Relaxed surfaces of Ba2Ra2O7 (P4/nmm)

Miller indices refer to the conventional cell with roughly a = 3.9 Å, c = 26.6 Å. A slab's termination, or an adsorbate's site, needn't be the most stable one. Unless it was free, the lattice is the bulk crystal's, which may come from another functional.

A (001) slab (4 Ba, 14 O and 4 Ra atoms), relaxed in r2SCAN:
22
Lattice="3.8936 0 0 0 3.8936 0 0 0 40.4005" pbc="T T F"
O 0.973 0.973 7.954
Ra 2.92 2.92 8.698
O 0.973 0.973 9.45
O 2.92 2.92 11.388
Ba 0.973 0.973 12.118
O 2.92 2.92 12.869
O 0.973 0.973 14.805
Ra 2.92 2.92 15.611
O 0.973 0.973 16.282
O 2.92 2.92 18.831
Ba 0.973 0.973 18.857
Ba 2.92 2.92 21.544
O 0.973 0.973 21.57
O 2.92 2.92 24.118
Ra 0.973 0.973 24.789
O 2.92 2.92 25.595
O 0.973 0.973 27.531
Ba 2.92 2.92 28.283
O 0.973 0.973 29.012
O 2.92 2.92 30.951
Ra 0.973 0.973 31.702
O 2.92 2.92 32.446

A (001) slab (8 Ba, 28 O and 8 Ra atoms), relaxed in r2SCAN with the first 22 atoms held:
44
Lattice="3.8936 0 0 0 3.8936 0 0 0 66.9475" pbc="T T F"
Ba 2.92 2.92 21.543
O 0.973 0.973 21.558
O 2.92 2.92 24.135
Ra 0.973 0.973 24.796
O 2.92 2.92 25.589
O 0.973 0.973 27.537
Ba 2.92 2.92 28.276
O 0.973 0.973 28.997
O 2.92 2.92 30.977
Ra 0.973 0.973 31.72
O 2.92 2.92 32.441
O 0.973 0.973 34.507
Ra 2.92 2.92 35.227
O 0.973 0.973 35.971
O 2.92 2.92 37.951
Ba 0.973 0.973 38.671
O 2.92 2.92 39.41
O 0.973 0.973 41.358
Ra 2.92 2.92 42.151
O 0.973 0.973 42.813
Ba 0.973 0.973 45.404
O 2.92 2.92 45.39
O 0.973 0.973 7.95
Ra 2.92 2.92 8.695
O 0.973 0.973 9.445
O 2.92 2.92 11.384
Ba 0.973 0.973 12.114
O 2.92 2.92 12.865
O 0.973 0.973 14.797
Ra 2.92 2.92 15.604
O 0.973 0.973 16.275
O 2.92 2.92 18.832
Ba 0.973 0.973 18.85
O 0.973 0.973 48.115
Ba 2.92 2.92 48.097
O 2.92 2.92 50.673
Ra 0.973 0.973 51.343
O 2.92 2.92 52.15
O 0.973 0.973 54.082
Ba 2.92 2.92 54.833
O 0.973 0.973 55.563
O 2.92 2.92 57.502
Ra 0.973 0.973 58.253
O 2.92 2.92 58.997
